Relaxed structures: Pm-3m TiTc(111) on Fm-3m Au(111)

3 cells of TiTc(111) on 7 of Au(111), with [1-21] along [2-31]; the film is strained by +1.7% and +1.7% in the plane and −2.0% along its normal. The learned potential PET-MAD placed the film on the substrate, for up to three pairs of terminations. DFT then relaxed up to 6 Å on each side of the interface, with the rest of the substrate held and the rest of the film rigid, and the same atoms of each slab alone.

The interface (35 Au, 21 Tc and 21 Ti atoms), relaxed in r2SCAN+rVV10:
77
Lattice="-1.4537 7.5535 0 -5.8147 -5.0357 0 0 0 35.84" pbc="T T F"
Au -5.813 -3.36 6.619
Au -4.359 -0.842 6.619
Au -1.452 -0.842 6.619
Au -5.813 1.676 6.619
Au -2.906 1.676 6.619
Au -4.359 4.194 6.619
Au -1.452 4.194 6.619
Au -4.361 -2.522 9.047
Au -5.814 -0.004 9.047
Au -2.907 -0.004 9.047
Au -4.361 2.514 9.047
Au -1.454 2.514 9.047
Au -2.907 5.032 9.047
Au -1.453 7.55 9.047
Au -5.815 -1.679 11.418
Au -2.907 -1.679 11.418
Au -4.361 0.839 11.418
Au -1.454 0.839 11.418
Au -5.815 3.357 11.418
Au -2.907 3.357 11.418
Au -1.454 5.875 11.418
Au -1.415 -0.815 13.724
Au -2.962 1.892 13.689
Au -1.211 4.019 13.742
Au -4.263 -0.75 13.79
Au -4.747 4.189 13.756
Au -5.907 1.648 13.885
Au -5.496 -2.845 15.432
Au -2.901 4.659 15.71
Au -2.84 0.406 15.88
Au -5.774 -0.156 16.327
Au -4.789 2.717 16.329
Au -1.714 7.151 16.365
Au -1.816 2.542 17.312
Au -3.386 -1.809 17.365
Ti -5.22 -3.583 18.214
Ti -3.976 0.869 18.278
Ti -2.18 5.126 18.275
Tc -1.42 -0.01 18.939
Tc -5.729 -0.907 19.003
Tc -4.248 3.345 18.988
Ti -3.315 -1.712 20.006
Ti -6.218 1.656 19.968
Ti -1.86 2.486 19.99
Tc -5.257 -3.402 20.748
Tc -3.81 0.811 20.767
Tc -2.342 5.018 20.763
Ti -5.741 -0.874 21.682
Ti -1.38 -0.027 21.668
Ti -4.285 3.326 21.678
Tc -3.318 -1.711 22.547
Tc -6.227 1.649 22.541
Tc -1.864 2.486 22.544
Ti -5.257 -3.388 23.397
Ti -3.803 0.808 23.397
Ti -2.349 5.005 23.397
Tc -5.741 -0.87 24.271
Tc -1.38 -0.031 24.271
Tc -4.287 3.326 24.271
Ti -3.319 -1.709 25.158
Ti -6.226 1.648 25.158
Ti -1.865 2.487 25.158
Tc -5.257 -3.39 26.023
Tc -3.804 0.806 26.023
Tc -2.35 5.003 26.023
Ti -5.742 -0.872 26.844
Ti -1.381 -0.033 26.844
Ti -4.288 3.324 26.844
Tc -3.316 -1.711 27.92
Tc -6.223 1.646 27.92
Tc -1.862 2.486 27.92
Ti -5.25 -3.391 28.556
Ti -3.796 0.806 28.556
Ti -2.343 5.002 28.556
Tc -5.73 -0.869 29.213
Tc -1.369 -0.03 29.213
Tc -4.276 3.327 29.213

The strained slab of Pm-3m TiTc(111) alone (21 Tc and 21 Ti atoms), relaxed in r2SCAN+rVV10:
42
Lattice="-1.4537 7.5535 0 -5.8147 -5.0357 0 0 0 24" pbc="T T F"
Ti -5.274 -3.387 6.588
Ti -3.817 0.808 6.588
Ti -2.365 5.002 6.588
Tc -5.762 -0.869 7.294
Tc -1.401 -0.029 7.294
Tc -4.308 3.328 7.294
Ti -3.337 -1.709 8.151
Ti -6.245 1.649 8.15
Ti -1.884 2.488 8.151
Tc -5.276 -3.387 8.97
Tc -3.822 0.809 8.97
Tc -2.369 5.006 8.97
Ti -5.76 -0.869 9.868
Ti -1.399 -0.03 9.868
Ti -4.306 3.327 9.868
Tc -3.337 -1.709 10.73
Tc -6.244 1.648 10.73
Tc -1.883 2.488 10.731
Ti -5.273 -3.388 11.61
Ti -3.82 0.809 11.61
Ti -2.366 5.005 11.61
Tc -5.758 -0.87 12.483
Tc -1.397 -0.031 12.483
Tc -4.304 3.326 12.483
Ti -3.336 -1.709 13.37
Ti -6.243 1.648 13.37
Ti -1.882 2.487 13.37
Tc -5.274 -3.39 14.236
Tc -3.82 0.806 14.236
Tc -2.367 5.003 14.236
Ti -5.758 -0.872 15.056
Ti -1.397 -0.033 15.056
Ti -4.305 3.325 15.056
Tc -3.332 -1.71 16.132
Tc -6.24 1.647 16.132
Tc -1.879 2.486 16.132
Ti -5.267 -3.39 16.768
Ti -3.813 0.806 16.768
Ti -2.36 5.002 16.768
Tc -5.746 -0.869 17.425
Tc -1.385 -0.03 17.425
Tc -4.293 3.328 17.425

The interface (35 Au, 21 Tc and 21 Ti atoms), relaxed in r2SCAN+rVV10:
77
Lattice="-1.4537 7.5535 0 -5.8147 -5.0357 0 0 0 35.84" pbc="T T F"
Au -5.813 -3.36 6.631
Au -4.359 -0.842 6.631
Au -1.452 -0.842 6.631
Au -5.813 1.676 6.631
Au -2.906 1.676 6.631
Au -4.359 4.194 6.631
Au -1.452 4.194 6.631
Au -4.361 -2.522 9.059
Au -5.814 -0.004 9.059
Au -2.907 -0.004 9.059
Au -4.361 2.514 9.059
Au -1.454 2.514 9.059
Au -2.907 5.032 9.059
Au -1.453 7.55 9.059
Au -5.815 -1.679 11.431
Au -2.907 -1.679 11.431
Au -4.361 0.839 11.431
Au -1.454 0.839 11.431
Au -5.815 3.357 11.431
Au -2.907 3.357 11.431
Au -1.454 5.875 11.431
Au -5.862 -3.365 13.738
Au -4.321 -0.874 13.74
Au -1.432 4.247 13.738
Au -1.449 -0.835 13.811
Au -2.968 1.654 13.864
Au -5.804 1.751 13.861
Au -4.301 4.163 13.86
Au -4.445 -2.636 16.067
Au -5.669 -0.013 16.061
Au -1.507 2.65 16.064
Au -2.956 -0.173 16.257
Au -0.117 0.125 16.256
Au -2.733 5.072 16.254
Au -4.354 2.515 16.997
Tc -3.047 -2.275 18.315
Tc -6.673 1.006 18.315
Tc -1.888 1.26 18.315
Ti -5.125 -4.018 18.815
Ti -4.128 0.08 18.817
Ti -2.355 3.932 18.819
Tc -1.45 -0.841 19.543
Tc -5.808 -1.683 19.741
Tc -4.354 2.516 19.754
Ti -3.404 -2.524 20.753
Ti -6.286 0.827 20.756
Ti -1.932 1.693 20.755
Tc -5.329 -4.206 21.521
Tc -3.867 0.001 21.521
Tc -2.425 4.2 21.52
Ti -5.81 -1.683 22.421
Ti -1.449 -0.843 22.399
Ti -4.356 2.516 22.448
Tc -3.386 -2.521 23.294
Tc -6.294 0.836 23.294
Tc -1.933 1.675 23.294
Ti -5.324 -4.2 24.168
Ti -3.871 -0.003 24.168
Ti -2.417 4.193 24.168
Tc -5.808 -1.684 25.033
Tc -1.447 -0.845 25.033
Tc -4.355 2.512 25.033
Ti -3.386 -2.523 25.873
Ti -6.294 0.834 25.873
Ti -1.933 1.673 25.873
Tc -5.324 -4.203 26.79
Tc -3.87 -0.007 26.79
Tc -2.417 4.19 26.79
Ti -5.808 -1.688 27.644
Ti -1.447 -0.849 27.644
Ti -4.354 2.509 27.644
Tc -3.379 -2.53 28.414
Tc -6.287 0.827 28.414
Tc -1.926 1.666 28.414
Ti -5.316 -4.209 29.202
Ti -3.862 -0.013 29.202
Ti -2.409 4.184 29.202

The strained slab of Pm-3m TiTc(111) alone (21 Tc and 21 Ti atoms), relaxed in r2SCAN+rVV10:
42
Lattice="-1.4537 7.5535 0 -5.8147 -5.0357 0 0 0 24" pbc="T T F"
Tc -3.115 -2.278 6.566
Tc -6.641 0.957 6.569
Tc -1.869 1.314 6.562
Ti -5.204 -4.083 7.265
Ti -4.051 0.059 7.264
Ti -2.393 4.024 7.267
Tc -1.461 -0.841 7.684
Tc -5.817 -1.678 8.002
Tc -4.366 2.519 8.002
Ti -3.383 -2.508 8.956
Ti -6.322 0.846 8.953
Ti -1.937 1.66 8.953
Tc -5.328 -4.193 9.793
Tc -3.886 0.002 9.789
Tc -2.424 4.187 9.793
Ti -5.813 -1.68 10.683
Ti -1.454 -0.842 10.672
Ti -4.359 2.514 10.683
Tc -3.389 -2.521 11.546
Tc -6.296 0.836 11.546
Tc -1.935 1.675 11.546
Ti -5.327 -4.2 12.42
Ti -3.874 -0.003 12.42
Ti -2.42 4.193 12.42
Tc -5.811 -1.684 13.285
Tc -1.45 -0.845 13.285
Tc -4.357 2.512 13.285
Ti -3.389 -2.523 14.125
Ti -6.296 0.834 14.125
Ti -1.935 1.673 14.125
Tc -5.327 -4.203 15.042
Tc -3.873 -0.007 15.042
Tc -2.419 4.19 15.042
Ti -5.811 -1.688 15.896
Ti -1.45 -0.849 15.896
Ti -4.357 2.508 15.896
Tc -3.382 -2.53 16.667
Tc -6.289 0.827 16.667
Tc -1.928 1.666 16.667
Ti -5.319 -4.209 17.454
Ti -3.865 -0.013 17.454
Ti -2.412 4.184 17.454
